Relaxed structures from a DFT study of the aqueous equilibrium [TiO(OH)4]²⁻ + C3H4O4 ⇌ [TiO(C3H2O4)(OH)2]²⁻ + 2 H2O; ligand, in any protonation state: malonate

They can include metastable forms and fragments. Learned potentials proposed many of the starting structures.

A dissolved species (3 C, 4 H, 7 O and 1 Ti atoms, charge -2, singlet), relaxed in B3LYP-D4 in a continuum of water:
15
pbc="F F F"
Ti 0.79 -0.926 -0.85
O 0.617 -0.321 1.144
C -0.324 0.288 1.772
O -0.306 0.484 2.999
C -1.519 0.762 0.952
C -1.151 1.417 -0.372
O -0.288 0.808 -1.11
O -1.691 2.482 -0.707
H -2.151 1.429 1.548
H -2.105 -0.142 0.705
O 2.535 -1.536 -0.287
O 1.343 -0.764 -2.675
O -0.288 -2.204 -0.878
H 2.614 -1.761 0.652
H 1.922 -0.017 -2.893

A dissolved species (3 C, 6 H, 8 O and 1 Ti atoms, charge -2, singlet), relaxed in B3LYP-D4 in a continuum of water:
18
pbc="F F F"
Ti 1.869 0.347 0.316
O 0.097 -0.579 1.261
C -0.636 0.397 0.91
O -0.069 1.398 0.37
C -2.129 0.328 1.031
C -2.786 -0.266 -0.239
O -2.045 -0.589 -1.212
O -4.034 -0.384 -0.212
H -2.542 1.335 1.185
H -2.412 -0.301 1.888
O 2.572 1.505 -1.025
O 2.737 -1.332 0.084
O 2.571 0.989 1.688
O 0.623 -0.537 -1.626
H 2.242 1.282 -1.909
H 3.411 -1.565 0.738
H 0.89 -1.457 -1.768
H -0.36 -0.571 -1.479

A dissolved species (3 C, 4 H, 7 O and 1 Ti atoms, charge -2, singlet), relaxed in B3LYP-D4 in a continuum of water:
15
pbc="F F F"
Ti -0.249 1.375 -0.44
O 0.333 0.355 1.3
C 0.711 -0.859 1.481
O 1.129 -1.286 2.571
C 0.654 -1.797 0.28
C -0.622 -1.683 -0.543
O -1.022 -0.498 -0.849
O -1.218 -2.71 -0.904
H 1.486 -1.503 -0.386
H 0.816 -2.833 0.595
O -0.367 2.889 0.751
O -1.61 2.097 -1.57
O 1.19 1.429 -1.288
H 0.212 2.869 1.526
H -1.444 2.155 -2.522

A dissolved species (3 C, 6 H, 8 O and 1 Ti atoms, charge -2, singlet), relaxed in B3LYP-D4 in a continuum of water:
18
pbc="F F F"
Ti -0.293 -1.259 1.429
O 0.609 -0.422 -0.313
C 0.975 0.791 -0.52
O 1.534 1.499 0.346
C 0.65 1.363 -1.883
C -0.831 1.779 -2.024
O -1.648 1.471 -1.106
O -1.134 2.408 -3.068
H 0.846 0.605 -2.658
H 1.277 2.24 -2.097
O 0.299 -2.871 0.64
O -1.075 -2.144 2.869
O -1.802 -0.387 0.858
O 0.887 -0.206 2.403
H -1.72 0.282 0.127
H 0.799 -2.758 -0.182
H -0.665 -2.88 3.348
H 1.294 0.489 1.831

A dissolved species (3 C, 6 H, 8 O and 1 Ti atoms, charge -2, singlet), relaxed in B3LYP-D4 in a continuum of water:
18
pbc="F F F"
Ti 1.811 0.244 -0.105
O -3.825 0.512 1.499
C -2.678 0.461 0.99
O -1.771 1.325 1.173
C -2.384 -0.761 0.09
C -1.098 -0.625 -0.695
O -0.011 -0.84 -0.047
O -1.127 -0.286 -1.9
H -3.238 -0.908 -0.585
H -2.318 -1.637 0.756
O 3.455 1.12 -0.085
O 2.472 -1.357 0.653
O 1.551 0.351 -1.944
O 0.922 1.479 0.923
H 4.276 0.77 -0.461
H 3.405 -1.356 0.914
H 0.624 0.112 -2.184
H -0.066 1.396 1.007

A dissolved species with 12 outer waters (3 C, 28 H, 19 O and 1 Ti atoms, charge -2, singlet), relaxed in B3LYP-D4 in a continuum of water:
51
pbc="F F F"
Ti -0.449 -0.454 0.015
O -1.43 0.143 1.749
C -2.549 0.735 1.898
O -3.133 0.783 3.004
C -3.221 1.354 0.682
C -2.295 1.955 -0.36
O -1.17 1.361 -0.579
O -2.642 2.967 -0.986
H -3.975 2.087 0.989
H -3.754 0.524 0.181
O 0.83 -1.229 1.261
O 0.829 -0.348 -1.408
O -1.517 -1.627 -0.503
H 0.495 -1.376 2.158
H 1.591 0.266 -1.313
O -2.92 -2.995 1.511
H -2.413 -2.484 0.842
H -2.769 -2.536 2.365
O 4.519 -1.634 -2.309
H 4.411 -0.69 -2.501
H 3.597 -2.003 -2.325
O 0.851 3.279 -1.099
H 0.448 3.489 -1.969
H 0.22 2.608 -0.76
O -0.973 3.273 -3.279
H -0.727 2.338 -3.472
H -1.596 3.202 -2.521
O 4.781 -1.919 0.474
H 4.778 -1.803 -0.503
H 4.279 -1.136 0.807
O 1.99 -2.675 -2.147
H 1.512 -1.829 -1.943
H 2.103 -3.075 -1.253
O 2.9 1.529 -1.134
H 3.536 1.652 -1.855
H 2.246 2.274 -1.2
O -2.602 -1.734 4.056
H -2.787 -0.797 3.813
H -3.341 -1.994 4.626
O 3.182 0.19 1.303
H 3.141 0.718 0.477
H 2.32 -0.298 1.321
O -5.534 2.07 3.383
H -4.672 1.609 3.242
H -5.729 1.945 4.323
O 2.357 -3.381 0.536
H 1.768 -2.637 0.822
H 3.257 -2.987 0.571
O -0.272 0.599 -3.709
H 0.392 0.459 -4.4
H 0.135 0.231 -2.881

A dissolved species with 12 outer waters (3 C, 28 H, 19 O and 1 Ti atoms, charge -2, singlet), relaxed in B3LYP-D4 in a continuum of water:
51
pbc="F F F"
Ti 0.109 -0.119 0.033
O -0.632 -0.506 1.879
C -1.806 -0.579 2.39
O -1.996 -0.976 3.554
C -2.998 -0.204 1.525
C -2.759 0.89 0.499
O -1.647 0.887 -0.139
O -3.652 1.729 0.28
H -3.86 0.041 2.155
H -3.253 -1.114 0.95
O 1.842 -0.314 0.828
O 0.776 1.234 -1.173
O -0.178 -1.551 -0.828
H 1.973 -1.133 1.366
H 1.738 1.171 -1.339
O -0.063 3.765 -0.564
H -1 3.785 -0.865
H 0.262 2.865 -0.818
O 0.369 -2.036 4.527
H 0.123 -2.81 5.056
H -0.488 -1.659 4.207
O 1.993 -2.648 2.332
H 1.428 -3.164 1.711
H 1.411 -2.457 3.104
O -0.387 1.123 -3.602
H 0.034 1.234 -2.706
H 0.073 1.752 -4.177
O 0.329 -3.877 0.463
H 0.789 -4.466 -0.153
H 0.138 -3.055 -0.059
O 2.201 1.724 2.554
H 2.942 2.251 2.222
H 2.111 0.971 1.908
O -2.75 3.733 -1.365
H -3.239 4.531 -1.114
H -3.114 3.016 -0.785
O 3.576 0.472 -1.146
H 3.483 -0.19 -1.868
H 3.084 0.084 -0.383
O 3.216 -1.381 -3.208
H 3.586 -1.066 -4.046
H 2.235 -1.429 -3.361
O 0.504 -1.529 -3.484
H 0.201 -0.617 -3.695
H 0.26 -1.623 -2.531
O -2.722 -2.076 -1.739
H -1.815 -1.872 -1.407
H -2.658 -1.955 -2.698
O -0.214 3.122 2.171
H -0.187 3.379 1.221
H 0.633 2.644 2.315

A dissolved species with 12 outer waters (3 C, 30 H, 20 O and 1 Ti atoms, charge -2, singlet), relaxed in B3LYP-D4 in a continuum of water:
54
pbc="F F F"
Ti 1.509 0.58 0.334
O -0.48 -0.151 0.959
C -0.988 0.999 0.763
O -0.199 1.945 0.465
C -2.476 1.189 0.781
C -3.111 0.711 -0.536
O -2.376 0.537 -1.546
O -4.359 0.53 -0.531
H -2.722 2.253 0.908
H -2.919 0.625 1.612
O 2.609 1.795 -0.615
O 2.152 -1.146 -0.159
O 2.1 0.783 1.895
O 0.327 0.288 -1.788
H 2.529 1.774 -1.589
H 2.748 -1.615 0.472
H 0.382 -0.663 -2.017
H -0.645 0.469 -1.731
O 5.265 1.57 -0.125
H 5.63 1.033 -0.845
H 4.296 1.657 -0.337
O -5.475 -0.562 -2.78
H -5.07 -0.16 -1.971
H -6.406 -0.694 -2.548
O 3.766 -1.003 -2.397
H 4.65 -0.745 -2.097
H 3.218 -1.036 -1.573
O 0.683 -2.521 -1.912
H 1.265 -2.784 -2.641
H 1.283 -2.153 -1.206
O 4.747 0.212 2.258
H 3.789 0.458 2.249
H 5.078 0.645 1.437
O 3.983 -2.324 1.566
H 4.385 -1.456 1.829
H 4.668 -2.774 1.049
O -2.135 -2.418 0.789
H -2.219 -2.457 -0.188
H -1.556 -1.639 0.929
O -5.846 0.759 1.705
H -5.757 -0.084 2.174
H -5.282 0.66 0.892
O -4.707 2.812 3.163
H -5.129 2.072 2.664
H -5.402 3.138 3.753
O 2.361 1.184 -3.475
H 1.494 0.943 -3.086
H 2.932 0.425 -3.213
O 0.587 0.637 4.158
H 1.171 0.906 4.882
H 1.153 0.691 3.348
O -2.113 -2.251 -2.048
H -2.247 -1.281 -2.01
H -1.139 -2.363 -2.066

A dissolved species with 12 outer waters (3 C, 30 H, 20 O and 1 Ti atoms, charge -2, singlet), relaxed in B3LYP-D4 in a continuum of water:
54
pbc="F F F"
Ti 1.22 -0.204 -0.236
O -0.78 -0.996 0.306
C -1.295 0.159 0.196
O -0.502 1.129 -0.02
C -2.778 0.355 0.195
C -3.344 0.252 -1.237
O -2.557 0.111 -2.206
O -4.601 0.326 -1.339
H -3.029 1.351 0.588
H -3.267 -0.404 0.821
O 2.289 1.102 -1.061
O 1.922 -1.887 -0.752
O 1.769 -0.093 1.366
O 0.096 -0.409 -2.343
H 2.183 1.271 -2.021
H 2.551 -2.27 -0.118
H 0.127 -1.36 -2.604
H -0.872 -0.184 -2.307
O 0.34 -3.162 -2.548
H -0.474 -3.318 -2.019
H 1.008 -2.889 -1.872
O -1.488 1.171 3.615
H -1.022 1.867 3.102
H -0.872 0.405 3.591
O -6.231 0.528 0.837
H -5.635 0.46 0.049
H -7.125 0.553 0.466
O -1.928 -3.215 -0.892
H -1.59 -2.446 -0.379
H -1.971 -3.943 -0.253
O 4.373 2.049 0.365
H 3.912 2.207 1.216
H 3.638 1.741 -0.229
O -5.711 0.13 -3.823
H -5.297 0.202 -2.925
H -6.662 0.215 -3.662
O 0.315 -0.975 3.474
H 0.873 -0.684 2.707
H 0.916 -0.976 4.233
O 2.541 2.163 2.548
H 2.27 1.275 2.182
H 2.78 2 3.473
O 5.813 -0.263 0.658
H 6.069 -0.523 -0.24
H 5.314 0.588 0.543
O 3.819 -1.942 1.709
H 3.077 -1.297 1.708
H 4.563 -1.422 1.329
O -0.083 3.049 2.012
H 0.846 2.841 2.258
H -0.248 2.491 1.226
O 1.583 1.345 -3.813
H 0.981 0.652 -3.45
H 2.173 0.873 -4.42
